Relaxed point defects in Lu2Pt (Pnma)

Each is one defect in a periodic cell, named by the atoms that it adds and removes. Nearby atoms may have rearranged, and its site needn't be the most stable one. Unless it was free, the lattice is the bulk crystal's, which may come from another functional.

One Lu vacancy (Lu31Pt16), relaxed in r2SCAN:
47
Lattice="-6.9543 0 8.5501 6.9543 -9.3264 0 13.9085 -18.6528 17.1002" pbc="T T T"
Lu 5.927 -8.161 0.692
Lu 3.503 -5.963 1.647
Lu 7.123 -10.409 2.848
Pt 5.234 -8.161 3.401
Lu -2.517 -1.104 4.911
Pt 1.695 -5.501 5.028
Lu -0.053 -3.29 5.734
Lu 3.534 -8.161 7.194
Pt 5.228 -10.515 7.688
Lu 0.86 -5.945 7.686
Pt -1.971 -5.847 7.841
Lu 5.913 -12.926 9.181
Lu 12.893 -17.487 9.321
Pt 8.691 -12.899 9.342
Pt 1.833 -8.161 9.374
Lu 10.466 -15.116 9.849
Lu 3.511 -10.532 9.849
Lu 14.031 -20.062 11.278
Lu 7.123 -15.239 11.398
Pt 5.331 -12.904 12.016
Lu 16.497 -22.299 12.137
Lu 9.756 -17.487 12.12
Pt 12.642 -17.487 12.053
Lu 2.589 -12.675 12.137
Lu -2.517 -5.891 13.461
Lu 11.761 -19.73 13.597
Pt 8.824 -15.281 13.684
Pt 1.87 -10.367 13.684
Lu 0.005 -8.161 14.203
Lu 6.902 -13.031 14.284
Lu 3.344 -12.845 15.605
Lu 10.268 -17.487 15.758
Pt 5.228 -15.133 16.238
Pt 11.938 -19.801 16.391
Lu 8.008 -15.172 16.494
Lu 1.054 -10.476 16.494
Lu 12.867 -22.048 17.731
Pt 15.646 -22.075 17.892
Pt 8.665 -17.487 18.096
Lu 10.457 -19.685 18.747
Lu 14.031 -24.238 19.828
Pt 12.285 -22.07 20.566
Lu 8.738 -17.487 21.087
Lu 11.761 -24.57 22.147
Pt 8.649 -20.147 22.128
Lu 10.298 -22.129 24.155
Lu 7.814 -19.703 24.786

One Pt vacancy (Lu32Pt15), relaxed in r2SCAN:
47
Lattice="-6.9543 0 8.5501 6.9543 -9.3264 0 13.9085 -18.6528 17.1002" pbc="T T T"
Lu 3.601 -5.861 1.427
Lu 7.005 -10.56 2.878
Pt 5.329 -8.161 3.419
Lu 9.427 -12.852 3.633
Lu -2.47 -1.154 4.971
Pt 1.683 -5.831 5.098
Lu -0.086 -3.517 5.728
Lu 3.431 -8.161 7.137
Pt 5.133 -10.497 7.747
Pt -1.715 -5.863 7.724
Lu 1.088 -5.823 7.86
Lu 12.907 -17.487 9.212
Lu 6.011 -12.844 9.203
Lu -0.856 -8.161 9.212
Pt 8.789 -12.814 9.378
Lu 10.617 -15.017 10.066
Lu 3.663 -10.631 10.066
Lu 13.993 -19.799 11.381
Lu 7.005 -15.088 11.428
Pt 12.167 -17.487 11.955
Pt 5.262 -12.788 11.994
Lu 9.384 -17.487 12.079
Lu 16.381 -22.122 12.183
Lu 4.477 -10.463 13.497
Lu -2.47 -5.841 13.521
Pt 8.647 -15.16 13.641
Pt 1.693 -10.487 13.641
Lu -0.061 -8.161 14.249
Lu 6.868 -12.804 14.278
Lu 10.391 -17.487 15.682
Lu 3.434 -12.8 15.662
Pt 12.193 -19.785 16.274
Pt 5.133 -15.15 16.297
Lu 7.97 -15.159 16.421
Lu 1.015 -10.489 16.421
Lu 12.965 -22.13 17.753
Pt 15.743 -22.16 17.928
Pt 8.756 -17.487 17.927
Lu 10.556 -19.787 18.527
Lu 13.993 -24.502 19.931
Pt 12.216 -22.186 20.544
Lu 16.415 -26.813 20.708
Lu 4.477 -15.185 22.047
Pt 8.637 -19.817 22.199
Lu 6.894 -17.487 22.813
Lu 10.388 -22.174 24.212
Lu 8.042 -19.824 24.96
